Relaxed structures: Os3Mg on amorphous ZrO2

The learned potential PET-MAD made the oxide and the electrode by melting and quenching. DFT then relaxed the atoms toward forces of 0.1 eV/Å.

A periodic stack of oxide and electrode (Mg19O84Os55Zr42), relaxed in r2SCAN:
200
Lattice="10.5 0 0 0 10.5 0 0 0 26.3828" pbc="T T T"
O 6.37 5.285 0.089
Zr 0.857 6.005 0.093
O 2.934 7.304 0.182
Zr 8.969 9.346 0.615
Zr 9.639 2.385 0.803
O 7.74 7.606 0.815
O 3.221 0.308 0.94
O 0.129 4.245 1.05
O 10.419 7.821 1.078
Zr 6.412 1.02 1.174
O 4.876 2.644 1.214
O 10.259 0.36 1.445
O 7.665 2.799 1.518
O 4.911 8.36 1.482
O 4.455 5.523 1.836
O 2.234 2.585 1.945
Zr 6.406 4.426 1.886
O 7.421 9.846 1.948
Zr 1.701 0.286 2.145
O 1.61 6.069 2.162
O 2.087 8.819 2.334
Zr 6.703 7.981 2.432
Zr 3.468 7.225 2.55
O 7.343 5.915 2.91
Zr 1.047 4.131 3.002
Zr 0.425 7.69 3.039
O 5.565 0.93 3.129
O 10.12 2.713 3.227
Zr 3.954 2.433 3.292
O 8.819 7.985 3.589
O 5.566 3.8 3.672
O 2.652 0.78 3.831
O 5.115 7.426 3.803
O 2.626 3.788 4.198
O 0.039 5.847 4.233
O 8.216 0.613 4.295
O 0.487 9.394 4.344
O 2.298 7.33 4.415
Zr 8.444 6.112 4.725
Zr 6.106 0.612 5.04
O 8.28 4.144 5.049
Zr 9.263 2.316 5.143
Zr 9.09 9.56 5.239
O 4.559 2.108 5.319
Zr 2.43 9.944 5.449
O 7.002 9.169 5.539
O 4.457 9.705 5.482
Zr 6.053 3.9 5.62
O 6.683 6.107 5.731
Zr 5.462 7.829 5.741
O 0.452 2.888 6.033
Zr 1.099 6.791 6.004
O 7.06 2.13 6.051
O 9.47 7.397 6.233
O 9.718 0.543 6.381
Zr 2.667 3.083 6.412
O 4.4 4.434 6.514
O 2.24 0.963 6.599
O 1.736 8.53 6.817
O 1.85 5.337 7.015
O 4.603 7.327 7.385
Mg 0.556 1.303 7.648
Mg 3.815 5.609 7.999
Mg 8.936 7.629 8.332
Mg 1.745 8.602 8.782
Mg 5.622 8.007 8.913
Mg 0.946 4.838 9.007
Mg 5.378 2.221 9.102
Os 2.748 2.803 9.098
Mg 8.588 1.792 9.606
Os 7.661 9.435 10.146
Os 10.159 9.816 10.172
Os 6.463 4.553 10.343
Os 8.976 4.666 10.445
Os 1.009 1.503 10.475
Os 3.503 4.533 10.453
Os 10.401 7.021 10.475
Os 2.639 7.065 10.808
Os 4.517 9.473 10.836
Os 3.543 1.252 10.928
Os 7.685 6.836 10.885
Os 5.186 6.68 11.127
Os 2.054 9.695 11.206
Os 6.479 0.771 11.417
Os 5.127 3.026 11.864
Os 7.83 2.864 11.962
Os 10.41 3.116 11.991
Os 1.356 5.29 11.988
Os 9.148 0.693 12.112
Os 9.061 8.617 12.193
Os 6.337 8.792 12.314
Os 2.638 3.178 12.617
Os 9.499 5.913 12.664
Os 0.953 7.92 12.717
Mg 6.655 5.047 12.937
Os 3.799 5.545 12.919
Os 3.839 8.111 12.894
Mg 1.295 0.856 13.25
Mg 4.531 0.748 13.558
Os 7.447 10.469 13.902
Os 9.361 2.188 14.189
Os 4.537 3.603 14.281
Os 0.828 4.096 14.276
Mg 7.186 7.201 14.266
Os 6.821 2.616 14.495
Os 2.006 6.416 14.479
Os 9.889 9.869 14.481
Os 9.801 7.258 14.765
Os 8.7 4.742 14.916
Os 5.294 9.032 15.026
Mg 2.317 9.065 14.986
Os 2.631 2.215 15.28
Os 4.36 6.793 15.378
Os 6.242 5.061 15.682
Os 7.997 8.937 15.973
Os 6.504 0.658 16.152
Os 1.008 0.578 16.267
Os 2.746 4.517 16.307
Os 4.045 0.283 16.367
Os 0.394 5.862 16.571
Os 7.964 2.782 16.704
Os 5.021 2.963 16.674
Mg 0.131 3.18 16.803
Os 8.356 6.505 16.821
Os 0.161 8.622 16.809
Os 9.134 0.659 16.892
Os 2.45 7.158 17.134
Os 4.708 5.684 17.636
Mg 5.27 8.588 17.801
Os 2.461 9.517 17.878
Mg 2.746 2.056 17.982
Os 7.165 4.786 18.035
Mg 8.293 8.96 18.539
Mg 6.498 1.882 18.78
Zr 10.038 5.995 19.167
Mg 9.589 1.175 19.49
O 9.378 7.787 19.621
O 6.6 8.69 19.551
O 5.169 0.811 19.805
O 4.232 5.478 19.804
O 2.789 2.121 19.935
O 8.08 5.434 19.882
O 6.336 3.593 19.954
Zr 6.242 6.564 20.012
Zr 3.038 7.219 19.956
O 10.142 3.013 20.224
O 7.763 1.494 20.349
Zr 4.363 3.543 20.33
O 1.101 6.771 20.278
Zr 3.217 0.055 20.429
Zr 0.273 8.923 20.498
O 0.682 0.501 20.608
Zr 8.278 3.605 20.849
Zr 6.58 10.356 20.919
O 4.828 7.731 21.105
O 8.696 9.677 21.102
Zr 1.261 2.469 21.377
O 2.295 8.826 21.38
O 2.664 3.963 21.624
O 5.968 5.46 21.919
O 9.476 4.992 21.977
O 4.753 10.314 22.016
O 5.036 2.746 22.16
O 2.402 1.071 22.531
O 3.053 6.412 22.54
O 10.455 8.309 22.503
O 7.996 3.054 22.856
Zr 5.033 7.187 23.033
Zr 8.672 9.17 23.047
O 7.12 0.172 23.056
O 7.126 7.781 23.235
O 0.787 3.266 23.312
Zr 1.827 7.899 23.27
Zr 6.096 4.067 23.415
Zr 4.576 1.203 23.456
Zr 2.543 4.586 23.561
O 9.738 0.489 23.729
Zr 9.584 4.596 23.854
O 3.708 8.518 23.974
O 7.58 5.219 24.142
Zr 1.242 0.712 24.248
O 4.59 5.282 24.176
Zr 8.029 1.545 24.316
O 1.171 6.002 24.28
O 3.452 2.896 24.364
O 6.091 2.273 24.578
O 1.326 9.319 24.707
O 3.354 0.552 24.964
O 8.701 8.723 25.129
O 9.199 3.011 25.294
Zr 7.545 6.902 25.274
O 5.482 7.474 25.331
O 9.53 5.989 25.519
O 1.121 1.793 25.988
O 2.628 4.625 26.036
Zr 4.046 9.2 25.977
O 5.648 10.401 26.109
Zr 4.362 5.871 26.197
O 8.23 0.818 26.307
Zr 3.089 2.332 26.324

A periodic stack of oxide and electrode (Mg19O84Os55Zr42), relaxed in r2SCAN:
200
Lattice="10.5 0 0 0 10.5 0 0 0 26.5679" pbc="T T T"
O 7.616 10.04 0.005
Zr 2.053 3.338 0.159
O 2.594 8.708 0.18
Zr 6.429 6.088 0.3
O 2.843 1.371 0.367
Zr 9.295 3.488 0.477
O 0.536 4.666 0.949
O 0.254 2.168 1.087
O 8.342 5.323 1.136
Zr 9.024 9.074 1.141
O 10.404 7.368 1.354
O 2.624 6.502 1.55
O 5.807 1.526 1.701
O 8.148 2.912 2.022
O 3.273 3.458 2.044
O 0.445 9.795 2.014
O 5.726 5.428 2.136
O 8.646 0.32 2.171
Zr 3.786 1.335 2.203
Zr 2.134 8.634 2.18
O 3.888 9.805 2.494
O 8.033 8.06 2.593
Zr 10.488 1.125 2.728
Zr 0.438 5.968 2.695
Zr 3.727 5.295 2.761
Zr 7.546 4.663 3.034
Zr 7.234 1.281 3.213
O 1.921 1.271 3.398
O 9.436 4.808 3.771
O 6.604 3.122 4.024
O 1.922 5.296 4.049
O 6.47 10.017 3.98
O 4.009 7.177 4.063
O 4.403 1.288 4.3
O 9.129 1.732 4.26
O 2.325 9.229 4.355
O 10.403 6.988 4.517
Zr 7.673 8.284 4.522
Zr 4.53 9.418 4.541
O 4.225 4.51 4.678
O 7.23 6.027 4.651
Zr 1.881 7.356 5.039
O 9.039 9.581 5.051
Zr 2.332 0.982 5.41
O 1.021 2.768 5.531
Zr 5.309 2.81 5.593
O 5.816 8.145 5.63
Zr 9.317 5.681 5.7
Zr 5.136 6.2 5.694
Zr 2.273 4.298 5.894
O 0.614 0.307 6.11
Zr 9.677 1.877 6.155
O 3.736 10.197 6.309
O 8.657 7.44 6.438
O 3.431 2.627 6.532
O 3.2 6.259 6.519
O 6.744 1.956 6.636
O 5.83 4.569 6.635
O 9.017 3.789 6.697
O 0.683 5.372 6.713
O 1.08 8.148 6.778
Zr 9.858 9.129 6.798
O 8.911 0.452 7.471
Mg 7.191 3.675 7.722
Mg 6.933 0.592 8.074
Mg 1.68 6.791 8.094
Mg 3.57 10.218 8.322
Mg 10.351 4.152 8.383
Mg 3.649 2.712 8.749
Mg 9.627 0.539 9.331
Os 1.203 2.071 9.984
Os 7.938 4.479 10.047
Os 5.323 0.954 10.186
Os 1.488 9.756 10.211
Mg 2.21 4.629 10.434
Os 7.883 6.912 10.399
Os 5.829 3.369 10.453
Os 10.275 6.01 10.511
Os 7.444 9.463 10.454
Mg 5.113 5.891 10.63
Os 1.827 7.351 10.773
Os 9.813 8.515 10.839
Mg 4.315 8.796 10.894
Os 7.762 1.582 11.023
Os 9.912 3.359 11.047
Os 3.086 0.801 11.103
Os 10.216 0.82 11.967
Os 6.476 7.732 12.379
Os 6.119 10.399 12.392
Os 1.935 2.667 12.477
Os 3.845 4.115 12.523
Mg 7.662 4.256 12.603
Os 3.303 6.713 12.618
Os 5.679 2.41 12.829
Os 8.944 6.734 12.753
Os 0.479 5.178 12.891
Mg 1.736 9.237 12.867
Os 8.502 9.293 12.877
Os 8.019 1.324 13.491
Os 10.046 2.946 13.693
Os 3.522 0.736 13.774
Os 4.697 8.771 13.831
Mg 5.586 5.668 14.263
Os 10.382 0.275 14.429
Os 2.628 5.066 14.668
Os 7.66 7.637 14.844
Os 5.851 0.669 14.918
Os 4.234 2.983 14.872
Mg 0.057 7.587 14.939
Os 1.641 2.228 15.006
Os 7.25 3.061 15.127
Os 8.569 5.236 15.061
Os 2.881 7.712 15.098
Os 8.21 9.989 15.4
Os 0.414 4.536 15.629
Os 1.823 9.903 15.614
Os 9.579 2.253 16.14
Os 5.385 8.227 16.115
Os 3.563 1.1 16.499
Os 4.202 6.037 16.611
Os 5.442 3.878 16.837
Os 6.837 6.12 16.802
Os 2.737 3.574 16.999
Os 7.346 1.177 17.13
Os 9.549 6.309 17.233
Os 9.807 0.005 17.355
Os 7.633 8.643 17.423
Os 7.974 3.776 17.491
Os 5.258 10.311 17.485
Os 0.329 8.318 17.733
Mg 3.091 8.528 17.748
Mg 1.712 5.944 17.822
Os 1.423 1.359 17.889
Os 0.16 3.643 17.998
Mg 4.575 2.277 18.823
O 4.041 9.521 19.124
Mg 4.166 5.377 19.158
Mg 8.954 1.917 19.366
O 7.508 8.765 19.568
Zr 8.789 5.382 19.692
O 7.716 3.494 19.81
O 10.408 4.125 20.027
O 2.341 5.612 19.974
Zr 9.418 9.256 19.991
O 4.634 3.769 20.148
Zr 1.792 3.455 20.23
Zr 5.766 9.537 20.291
Zr 2.397 10.406 20.355
O 9.541 7.086 20.738
Zr 1.261 7.236 20.66
O 9.112 0.658 20.827
O 7.091 5.806 20.841
O 0.769 9.288 21.03
O 4.184 0.417 21.3
O 1.703 1.604 21.31
Zr 6.286 3.924 21.254
O 2.958 8.224 21.275
O 5.578 7.908 21.405
O 6.622 0.113 21.756
O 1.346 3.889 22.371
Zr 7.897 6.981 22.444
O 7.065 2.393 22.549
O 8.824 8.931 22.502
O 8.95 4.955 22.624
O 0.963 6.801 22.621
Zr 8.5 0.571 22.716
O 4.548 3.103 22.659
Zr 4.167 7.91 22.829
Zr 5.239 1.121 22.977
O 6.397 4.866 23.139
Zr 1.09 1.921 23.268
O 9.5 2.393 23.355
O 0.047 0.099 23.539
Zr 0.309 5.113 23.553
O 6.53 7.619 23.775
Zr 0.187 8.58 23.772
O 3.857 6.196 23.918
O 4.68 9.607 23.877
O 2.782 1.068 24.023
Zr 7.972 3.691 23.969
O 9.344 6.947 24.049
O 6.948 0.297 24.294
Zr 4.748 4.261 24.288
O 2.391 8.51 24.275
O 5.296 2.275 24.956
O 1.167 3.264 24.951
O 9.359 4.686 25.26
O 1.096 6.225 25.255
Zr 6.402 8.93 25.271
Zr 3.227 10.193 25.396
O 6.406 4.643 25.592
O 10.125 8.676 25.738
O 8.111 2.456 25.763
Zr 2.939 6.859 25.796
O 3.45 4.681 26.012
Zr 9.729 6.581 26.109
Zr 6.507 1.293 26.249
O 5.048 7.382 26.174
O 5.052 10.259 26.246
O 7.792 7.518 26.372

A periodic stack of oxide and electrode (Mg19O84Os55Zr42), relaxed in r2SCAN:
200
Lattice="10.5 0 0 0 10.5 0 0 0 25.8456" pbc="T T T"
Zr 7.083 9.277 0.055
O 2.557 2.008 0.164
Zr 3.539 4.001 0.28
O 1.226 8.074 0.448
O 9.092 8.427 0.363
Zr 7.329 2.01 0.509
O 9.075 3.185 0.494
O 5.255 5.198 0.508
O 5.112 2.24 0.588
O 0.49 0.579 0.972
O 2.401 5.516 1.026
O 8.284 0.308 1.19
O 5.644 10.275 1.257
O 7.688 5.619 1.396
O 3.021 10.113 1.488
O 10.317 5.717 1.565
O 0.799 3.217 1.829
O 6.994 8.113 1.987
Zr 5.704 6.508 2.071
Zr 8.959 7.246 2.096
O 4.263 7.859 2.177
Zr 2.143 1.531 2.296
O 7.154 3.116 2.281
O 3.425 3.468 2.338
Zr 1.841 8.614 2.345
Zr 9.164 4.03 2.466
Zr 9.656 0.217 2.749
O 10.257 8.611 2.759
Zr 5.295 2.42 2.935
Zr 1.836 4.861 2.953
Zr 4.927 9.618 3.119
O 1.239 10.449 3.39
O 6.359 0.763 3.541
O 3.848 0.873 3.522
O 9.5 2.15 3.509
O 1.772 6.904 3.47
O 8.629 5.86 3.665
O 5.839 6.227 4.022
O 0.132 4.464 4.098
O 1.936 2.327 4.338
O 3.199 8.945 4.324
O 8.838 10.12 4.465
O 5.087 3.33 4.565
O 2.897 5.115 4.801
O 5.997 9.053 4.913
Zr 2.331 0.195 5.257
Zr 7.124 0.25 5.33
Zr 0.096 2.632 5.343
Zr 2.548 7.136 5.398
Zr 9.423 5.727 5.502
Zr 6.415 7.119 5.652
O 8.681 7.683 5.711
Zr 3.526 3.355 5.799
O 0.414 0.68 5.924
O 8.987 3.748 6.035
O 0.743 6.339 6.201
O 3.458 1.364 6.443
O 4.466 7.132 6.446
O 1.63 8.904 6.407
Zr 9.833 9.259 6.418
O 6.74 1.766 6.625
O 1.454 3.476 6.672
O 7.48 5.685 6.761
O 8.283 10.232 6.92
O 4.906 3.824 7.241
Zr 7.316 3.563 7.41
Mg 1.209 5.204 7.834
Mg 4.757 8.623 7.886
Mg 7.392 0.679 8.342
Mg 4.458 5.459 8.284
Mg 1.382 2.362 8.355
Mg 4.521 2.142 8.5
Mg 1.561 8.755 8.528
Mg 8.168 6.495 8.569
Os 9.138 2.493 9.284
Os 6.926 8.759 9.483
Os 9.404 8.795 9.657
Os 0.001 0.51 9.796
Os 2.393 6.464 9.989
Os 2.69 0.545 10.096
Os 2.849 4.009 10.108
Os 0.06 4.349 10.098
Os 5.396 0.149 10.299
Os 5.626 6.75 10.32
Os 3.794 8.452 10.266
Os 6.651 2.355 10.525
Os 7.827 4.67 10.506
Os 5.226 4.347 10.891
Os 0.168 6.859 11.024
Mg 8.157 0.064 11.162
Os 1.294 2.385 11.29
Os 7.97 7.093 11.397
Os 1.427 9.185 11.354
Os 4.008 2.113 11.593
Os 9.018 2.727 11.78
Os 6.012 8.768 12.069
Os 1.567 4.88 12.23
Os 3.778 10.077 12.317
Os 10.412 0.636 12.544
Os 9.351 5.087 12.512
Os 9.685 8.722 12.478
Mg 3.284 7.188 12.602
Os 6.238 0.929 12.676
Os 5.915 6.069 12.782
Os 6.888 3.631 12.967
Os 4.03 4.369 13.209
Os 2.213 1.319 13.542
Os 0.26 3.044 13.712
Os 0.465 6.812 13.657
Os 1.515 9.409 13.881
Os 7.668 9.536 13.881
Os 8.394 1.56 14.031
Os 8.38 6.941 14.031
Os 4.582 1.988 14.165
Os 5.241 8.713 14.442
Os 2.116 5.059 14.746
Os 8.518 4.531 14.954
Os 4.596 6.299 15.013
Os 0.208 0.812 15.19
Os 2.434 7.583 15.249
Os 9.849 8.785 15.22
Os 3.522 10.337 15.295
Os 6.355 0.474 15.478
Os 6.563 3.079 15.595
Os 2.245 2.573 15.708
Os 4.381 4.002 15.85
Os 10.433 3.566 16.182
Os 6.8 6.033 16.178
Os 7.403 8.403 16.172
Mg 10.245 6.358 16.419
Os 8.657 1.838 16.597
Mg 4.365 1.637 17.101
Mg 4.678 8.123 17.07
Mg 1.536 9.43 17.059
Os 9.235 10.109 17.329
Mg 2.218 4.653 17.561
Mg 0.738 1.719 17.906
Mg 8.194 4.045 18.059
Mg 6.785 0.61 18.257
Mg 5.705 5.42 18.547
Zr 7.712 8.345 18.814
O 1.361 5.931 18.874
O 1.989 9.78 19.014
O 4.714 1.441 19.081
O 3.974 7.824 19.056
O 3.839 4.686 19.179
O 6.08 9.505 19.339
Zr 4.01 9.921 19.446
O 6.596 3.825 19.507
Zr 0.061 10.002 19.847
O 0.8 1.65 19.886
O 9.6 8.117 19.94
O 9.253 4.271 19.985
Zr 2.937 6.407 19.996
Zr 4.688 3.133 20.206
Zr 10.302 6.197 20.268
O 6.134 6.162 20.563
Zr 10.348 2.823 21.14
O 1.435 7.214 21.166
Zr 7.575 4.566 21.261
O 9.448 0.567 21.381
O 0.933 4.58 21.401
O 3.958 10.425 21.365
O 3.373 2.651 21.705
O 1.355 9.83 21.71
O 3.646 5.495 21.76
O 8.902 6.221 21.798
O 5.84 3.569 21.901
O 6.454 0.913 22.308
O 8.582 2.956 22.266
Zr 5.374 6.56 22.302
O 6.651 8.247 22.446
Zr 2.373 0.851 22.515
O 3.958 8.088 22.57
Zr 5.321 9.733 22.849
O 1.088 2.409 22.866
Zr 2.297 4.312 22.914
Zr 1.894 8.18 22.911
Zr 8.404 0.901 22.982
O 6.907 5.597 23.204
Zr 5.504 2.488 23.536
Zr 8.461 7.383 23.47
O 4.109 0.95 23.78
O 2.066 6.254 23.845
O 0.059 7.904 23.894
O 8.528 9.472 23.949
O 4.012 3.818 24.118
O 1.889 9.963 24.198
O 9.848 1.107 24.522
O 6.913 3.346 24.724
O 9.238 5.821 24.749
O 6.814 0.778 24.801
O 5.149 9.289 24.82
O 1.344 4.136 24.918
O 7.011 7.33 25.045
Zr 10.444 9.635 25.193
Zr 7.304 5.259 25.314
Zr 0.74 6.211 25.464
Zr 0.438 2.44 25.671
Zr 4.137 0.367 25.838

A periodic stack of oxide and electrode (Mg19O84Os55Zr42), relaxed in r2SCAN:
200
Lattice="10.5 0 0 0 10.5 0 0 0 26.4685" pbc="T T T"
O 5.595 4.204 0.043
Zr 7.377 5.55 0.143
O 2.036 5.858 0.111
Zr 6.896 8.954 0.069
O 7.627 0.352 0.217
O 8.144 3.372 0.173
Zr 6.42 2.167 0.3
Zr 4.075 5.877 0.461
O 8.157 7.467 0.945
O 10.021 1.636 0.982
O 0.028 4.119 1.043
O 3.62 7.841 1.136
O 10.091 9.397 1.286
O 2.332 0.056 1.423
O 4.898 1.774 1.607
O 0.2 6.956 1.884
O 5.86 9.277 1.861
O 3.179 4.519 2.045
Zr 1.249 5.234 2.02
O 5.429 6.197 2.048
O 7.895 4.95 2.053
O 7.334 2.08 2.276
Zr 9.019 3.198 2.31
Zr 0.653 0.487 2.382
Zr 6.49 0.345 3.049
Zr 3.791 2.679 2.979
Zr 4.682 7.945 3.058
Zr 9.496 8.158 3.12
O 1.875 2.031 3.229
O 8.247 9.835 3.239
O 9.854 1.799 3.634
Zr 6.576 5.38 3.553
O 0.038 4.427 3.655
O 5.271 3.823 3.867
O 0.225 9.656 3.928
O 8.118 6.869 4.02
O 2.99 8.083 3.98
O 4.871 1.289 4.191
O 5.71 9.327 4.395
O 7.838 4.085 4.638
O 5.567 6.788 4.595
O 7.387 1.176 4.938
O 0.095 7.084 4.872
Zr 0.801 2.86 4.973
Zr 9.158 0.225 5.057
O 2.712 3.401 5.314
Zr 6.147 2.74 5.394
Zr 9.297 5.516 5.385
Zr 1.826 7.937 5.688
Zr 6.919 7.864 5.813
O 8.503 9.032 5.811
Zr 4.579 10.293 5.841
O 2.67 9.974 5.87
O 0.173 1.215 6.011
O 2.771 6.316 6.153
O 10.221 4.035 6.368
O 5.519 4.299 6.591
O 7.792 6.178 6.625
O 5.159 1.499 6.689
Zr 3.503 4.607 6.786
O 5.499 8.781 6.93
Mg 1.459 0.361 7.261
Mg 6.674 5.085 8.071
Mg 9.864 3.008 8.171
Mg 4.597 1.77 8.477
Os 1.648 8.637 8.818
Mg 5.414 8.569 8.896
Os 1.881 2.365 9.145
Os 3.405 4.137 9.452
Os 2.43 6.49 9.547
Os 7.47 1.887 9.688
Os 9.905 8.433 9.708
Os 2.758 0.15 9.8
Os 10.151 0.552 9.771
Os 7.807 9.87 9.902
Os 5.197 6.043 10.405
Os 7.839 6.916 10.406
Os 5.309 0.335 10.637
Os 7.413 4.419 10.623
Os 5.35 3.055 10.652
Os 1.073 4.229 10.861
Os 9.391 2.791 11.025
Os 3.632 8.239 11.076
Os 1.441 1.516 11.519
Os 0.633 6.836 11.459
Os 1.003 9.435 11.538
Os 6.226 8.458 11.608
Os 3.025 5.813 11.873
Os 9.416 5.148 12.01
Os 8.832 8.633 12.097
Os 3.139 3.34 12.171
Os 9.631 0.62 12.358
Os 3.347 10.402 12.399
Os 7.168 0.138 12.476
Os 5.729 4.549 12.625
Os 5.193 1.876 12.977
Os 7.475 6.563 13.022
Os 4.846 7.067 13.14
Os 7.766 2.696 13.171
Os 2.314 7.947 13.36
Mg 1.145 5.069 13.679
Os 1.09 10.456 13.896
Mg 10.421 2.618 13.952
Mg 9.927 7.378 14.116
Os 2.58 1.989 14.214
Os 7.009 8.744 14.29
Mg 3.86 4.764 14.432
Os 8.633 4.805 14.442
Os 4.605 10.006 14.502
Os 6.817 0.89 14.846
Os 9.241 10.117 14.943
Os 6.295 3.595 15.097
Os 6.345 6.301 15.351
Os 4.148 7.613 15.555
Os 1.192 8.722 15.72
Os 4.505 1.84 15.776
Os 8.507 2.447 15.834
Os 2.06 6.214 15.902
Os 2.04 3.583 16.038
Os 10.297 4.634 16.268
Mg 0.538 1.214 16.383
Os 2.998 10.071 16.421
Os 7.971 8.178 16.603
Os 10.085 7.072 16.723
Mg 4.449 4.582 17.047
Os 7.674 4.815 17.01
Os 8.161 0.37 17.285
Mg 5.589 9.947 17.377
Mg 6.46 2.44 17.783
Mg 2.987 1.719 18.023
Mg 2.815 7.894 18.04
Mg 10.205 9.434 17.999
Mg 5.997 6.868 18.06
Mg 9.364 2.921 18.329
Mg 8.76 6.45 18.965
O 4.735 7.293 19.628
Zr 7.519 0.347 19.885
O 6.796 2.3 19.91
O 0.074 2.833 19.89
O 2.19 7.532 19.868
O 0.159 9.747 19.886
O 2.847 1.46 20.019
O 5.606 9.88 19.953
O 7.147 6.312 20.172
O 4.607 4.425 20.338
Zr 6.71 4.282 20.394
O 10.069 6.433 20.475
Zr 0.489 1.091 20.773
O 2.091 4.646 20.791
Zr 3.45 6.263 20.87
Zr 0.606 8.137 20.936
Zr 0.043 4.568 21.034
Zr 6.252 7.911 20.987
Zr 3.888 10.29 21.009
O 7.93 9.086 21.08
Zr 3.381 3.059 21.234
O 9.071 1.142 21.418
O 8.461 4.259 21.677
O 2.039 9.722 21.742
O 1.436 2.189 22.225
O 5.056 6.481 22.191
O 4.13 1.313 22.311
O 6.129 3.394 22.42
O 4.792 9.063 22.445
O 2.236 7.029 22.491
O 6.774 0.429 22.629
O 10.314 8.841 22.764
Zr 7.861 2.16 22.883
O 0.167 5.189 22.954
O 7.549 7.304 22.962
O 3.317 3.88 23.109
Zr 8.277 9.385 23.149
Zr 8.609 5.526 23.471
Zr 1.799 8.811 23.708
Zr 5.164 0.379 24.023
Zr 5.304 7.354 24.021
O 8.862 0.612 24.125
Zr 2.266 2.082 24.114
O 8.94 3.444 24.074
Zr 5.197 3.846 24.196
Zr 1.949 5.615 24.249
O 2.89 0.038 24.361
O 6.793 5.236 24.425
O 6.444 9.13 24.448
O 6.493 2.057 24.646
O 0.764 7.132 24.647
O 4.065 5.59 24.793
O 3.483 8.068 24.767
O 4.102 2.244 24.972
O 1.399 3.816 24.963
O 0.594 1.478 25.132
O 8.848 8.782 25.32
O 9.153 5.803 25.531
Zr 10.078 3.183 25.72
O 1.027 9.297 25.677
Zr 9.722 0.118 25.948
O 4.976 10.293 26.032
O 5.887 7.065 26.054
Zr 10.209 7.604 26.369
Zr 3.162 9.507 26.456
